Relaxed crystal structures

YAl3N4 (Cm), relaxed in r2SCAN+rVV10:
{"group": "Cm", "cell": {"a": 11.823, "b": 3.266, "c": 5.727, "beta": 118.37}, "sites": [["Y", "2a", 0, 0, 0], ["Al", "2a", 0.2358, 0, 0.8851], ["Al", "2a", 0.4976, 0, 0.4851], ["Al", "2a", 0.7509, 0, 0.414], ["N", "2a", 0.0526, 0, 0.6803], ["N", "2a", 0.3033, 0, 0.289], ["N", "2a", 0.5731, 0, 0.267], ["N", "2a", 0.7876, 0, 0.7839]]}

BaIr2Al2 (P4/nmm), relaxed in r2SCAN+rVV10:
{"group": "P4/nmm", "origin": 1, "cell": {"a": 4.138, "c": 11.718}, "sites": [["Ba", "2c", 0, 0.5, 0.6232], ["Al", "4f", 0, 0, 0.1331], ["Ir", "2c", 0, 0.5, -0.0043], ["Ir", "2c", 0, 0.5, 0.2564]]}

KIr4Al3As (P4/nmm), relaxed in r2SCAN+rVV10:
{"group": "P4/nmm", "origin": 1, "cell": {"a": 4.153, "c": 17.175}, "sites": [["K", "2c", 0, 0.5, 0.5751], ["As", "2c", 0, 0.5, 0.3515], ["Ir", "4f", 0, 0, 0.0879], ["Ir", "4f", 0, 0, 0.2659], ["Al", "2c", 0, 0.5, -0.0005], ["Al", "2c", 0, 0.5, 0.1765], ["Al", "2c", 0, 0.5, 0.8174]]}

KIr4Al3Ge (P4/nmm), relaxed in r2SCAN+rVV10:
{"group": "P4/nmm", "origin": 1, "cell": {"a": 4.165, "c": 17.387}, "sites": [["K", "2c", 0, 0.5, 0.5769], ["Ge", "2c", 0, 0.5, 0.3444], ["Ir", "4f", 0, 0, 0.0868], ["Ir", "4f", 0, 0, 0.2619], ["Al", "2c", 0, 0.5, -0.0008], ["Al", "2c", 0, 0.5, 0.1746], ["Al", "2c", 0, 0.5, 0.8187]]}

KIr4Al3Sn (P4/nmm), relaxed in r2SCAN+rVV10:
{"group": "P4/nmm", "origin": 1, "cell": {"a": 4.203, "c": 17.925}, "sites": [["K", "2c", 0, 0.5, 0.5756], ["Sn", "2c", 0, 0.5, 0.3442], ["Ir", "4f", 0, 0, 0.083], ["Ir", "4f", 0, 0, 0.2496], ["Al", "2c", 0, 0.5, -0.0007], ["Al", "2c", 0, 0.5, 0.1686], ["Al", "2c", 0, 0.5, 0.8258]]}

CsIr4Al3Sn (P4/nmm), relaxed in r2SCAN+rVV10:
{"group": "P4/nmm", "origin": 1, "cell": {"a": 4.203, "c": 19.188}, "sites": [["Cs", "2c", 0, 0.5, 0.5767], ["Sn", "2c", 0, 0.5, 0.3208], ["Ir", "4f", 0, 0, 0.0776], ["Ir", "4f", 0, 0, 0.233], ["Al", "2c", 0, 0.5, -0.0007], ["Al", "2c", 0, 0.5, 0.1573], ["Al", "2c", 0, 0.5, 0.8373]]}

CsIr4Al3Sb (P4/nmm), relaxed in r2SCAN+rVV10:
{"group": "P4/nmm", "origin": 1, "cell": {"a": 4.206, "c": 19.022}, "sites": [["Cs", "2c", 0, 0.5, 0.5799], ["Sb", "2c", 0, 0.5, 0.3221], ["Ir", "4f", 0, 0, 0.0783], ["Ir", "4f", 0, 0, 0.2357], ["Al", "2c", 0, 0.5, -0.0005], ["Al", "2c", 0, 0.5, 0.158], ["Al", "2c", 0, 0.5, 0.8367]]}

RbIr4Al3Sb (P4/nmm), relaxed in r2SCAN+rVV10:
{"group": "P4/nmm", "origin": 1, "cell": {"a": 4.202, "c": 18.514}, "sites": [["Rb", "2c", 0, 0.5, 0.5801], ["Sb", "2c", 0, 0.5, 0.3318], ["Ir", "4f", 0, 0, 0.0806], ["Ir", "4f", 0, 0, 0.2425], ["Al", "2c", 0, 0.5, -0.0005], ["Al", "2c", 0, 0.5, 0.1627], ["Al", "2c", 0, 0.5, 0.8321]]}

RbIr4Al3Sn (P4/nmm), relaxed in r2SCAN+rVV10:
{"group": "P4/nmm", "origin": 1, "cell": {"a": 4.203, "c": 18.801}, "sites": [["Rb", "2c", 0, 0.5, 0.5805], ["Sn", "2c", 0, 0.5, 0.3278], ["Ir", "4f", 0, 0, 0.0792], ["Ir", "4f", 0, 0, 0.2379], ["Al", "2c", 0, 0.5, -0.0006], ["Al", "2c", 0, 0.5, 0.1607], ["Al", "2c", 0, 0.5, 0.8339]]}

CsIr4Al3Ge (P4/nmm), relaxed in r2SCAN+rVV10:
{"group": "P4/nmm", "origin": 1, "cell": {"a": 4.168, "c": 18.429}, "sites": [["Cs", "2c", 0, 0.5, 0.5776], ["Ge", "2c", 0, 0.5, 0.3237], ["Ir", "4f", 0, 0, 0.0819], ["Ir", "4f", 0, 0, 0.247], ["Al", "2c", 0, 0.5, -0.0008], ["Al", "2c", 0, 0.5, 0.1644], ["Al", "2c", 0, 0.5, 0.8291]]}

Cs3Ir2Ge2 (I4/mmm), relaxed in r2SCAN+rVV10:
{"group": "I4/mmm", "cell": {"a": 4.169, "c": 33.97}, "sites": [["Cs", "2a", 0, 0, 0], ["Cs", "4e", 0, 0, 0.3481], ["Ge", "4e", 0, 0, 0.2119], ["Ir", "4d", 0, 0.5, 0.25]]}

Cs2Ir9Al7Sb2 (P4/nmm), relaxed in r2SCAN+rVV10:
{"group": "P4/nmm", "origin": 1, "cell": {"a": 4.207, "c": 46.128}, "sites": [["Cs", "2c", 0, 0.5, 0.6926], ["Cs", "2c", 0, 0.5, 0.4196], ["Sb", "2c", 0, 0.5, 0.263], ["Sb", "2c", 0, 0.5, 0.5331], ["Ir", "2b", 0, 0, 0.5], ["Ir", "4f", 0, 0, 0.0324], ["Ir", "4f", 0, 0, 0.0972], ["Ir", "4f", 0, 0, 0.162], ["Ir", "4f", 0, 0, 0.227], ["Al", "2c", 0, 0.5, 0], ["Al", "2c", 0, 0.5, 0.0652], ["Al", "2c", 0, 0.5, 0.1304], ["Al", "2c", 0, 0.5, 0.1954], ["Al", "2c", 0, 0.5, 0.9348], ["Al", "2c", 0, 0.5, 0.8694], ["Al", "2c", 0, 0.5, 0.8024]]}

CsIr4Al3Ge (P4/nmm), relaxed in r2SCAN+rVV10:
{"group": "P4/nmm", "origin": 1, "cell": {"a": 4.19, "c": 36.474}, "sites": [["Cs", "2c", 0, 0.5, 0.6643], ["Cs", "2c", 0, 0.5, 0.413], ["Ge", "2c", 0, 0.5, 0.2868], ["Ge", "2c", 0, 0.5, 0.5352], ["Ir", "2a", 0, 0, 0], ["Ir", "2b", 0, 0, 0.5], ["Ir", "4f", 0, 0, 0.0822], ["Ir", "4f", 0, 0, 0.1645], ["Ir", "4f", 0, 0, 0.2477], ["Al", "2c", 0, 0.5, 0.0414], ["Al", "2c", 0, 0.5, 0.1244], ["Al", "2c", 0, 0.5, 0.2069], ["Al", "2c", 0, 0.5, 0.9585], ["Al", "2c", 0, 0.5, 0.8752], ["Al", "2c", 0, 0.5, 0.7899]]}

CsIr4Al3Si (P4/nmm), relaxed in r2SCAN+rVV10:
{"group": "P4/nmm", "origin": 1, "cell": {"a": 4.173, "c": 36.412}, "sites": [["Cs", "2c", 0, 0.5, 0.6634], ["Cs", "2c", 0, 0.5, 0.4136], ["Si", "2c", 0, 0.5, 0.2843], ["Si", "2c", 0, 0.5, 0.5319], ["Ir", "2a", 0, 0, 0], ["Ir", "2b", 0, 0, 0.5], ["Ir", "4f", 0, 0, 0.0828], ["Ir", "4f", 0, 0, 0.1658], ["Ir", "4f", 0, 0, 0.2502], ["Al", "2c", 0, 0.5, 0.0417], ["Al", "2c", 0, 0.5, 0.125], ["Al", "2c", 0, 0.5, 0.2077], ["Al", "2c", 0, 0.5, 0.9582], ["Al", "2c", 0, 0.5, 0.8745], ["Al", "2c", 0, 0.5, 0.7887]]}

CsIr4Al3Ge (P4/nmm), relaxed in r2SCAN:
{"group": "P4/nmm", "origin": 1, "cell": {"a": 4.202, "c": 37.465}, "sites": [["Cs", "2c", 0, 0.5, 0.6716], ["Cs", "2c", 0, 0.5, 0.4144], ["Ge", "2c", 0, 0.5, 0.2796], ["Ge", "2c", 0, 0.5, 0.5342], ["Ir", "2a", 0, 0, 0], ["Ir", "2b", 0, 0, 0.5], ["Ir", "4f", 0, 0, 0.0802], ["Ir", "4f", 0, 0, 0.1604], ["Ir", "4f", 0, 0, 0.2415], ["Al", "2c", 0, 0.5, 0.0404], ["Al", "2c", 0, 0.5, 0.1213], ["Al", "2c", 0, 0.5, 0.2018], ["Al", "2c", 0, 0.5, 0.9595], ["Al", "2c", 0, 0.5, 0.8783], ["Al", "2c", 0, 0.5, 0.7951]]}

CsIr4Al3Ge (P4/nmm), relaxed in r2SCAN+rVV10:
{"group": "P4/nmm", "origin": 1, "cell": {"a": 4.199, "c": 54.497}, "sites": [["Cs", "2c", 0, 0.5, 0.6931], ["Cs", "2c", 0, 0.5, 0.3588], ["Cs", "2c", 0, 0.5, 0.5254], ["Ge", "2c", 0, 0.5, 0.2742], ["Ge", "2c", 0, 0.5, 0.6066], ["Ge", "2c", 0, 0.5, 0.4404], ["Ir", "4f", 0, 0, 0.0275], ["Ir", "4f", 0, 0, 0.0825], ["Ir", "4f", 0, 0, 0.1375], ["Ir", "4f", 0, 0, 0.1925], ["Ir", "4f", 0, 0, 0.2481], ["Ir", "4f", 0, 0, 0.4169], ["Al", "2c", 0, 0.5, 0], ["Al", "2c", 0, 0.5, 0.0551], ["Al", "2c", 0, 0.5, 0.1104], ["Al", "2c", 0, 0.5, 0.1658], ["Al", "2c", 0, 0.5, 0.2209], ["Al", "2c", 0, 0.5, 0.9449], ["Al", "2c", 0, 0.5, 0.8896], ["Al", "2c", 0, 0.5, 0.834], ["Al", "2c", 0, 0.5, 0.777]]}
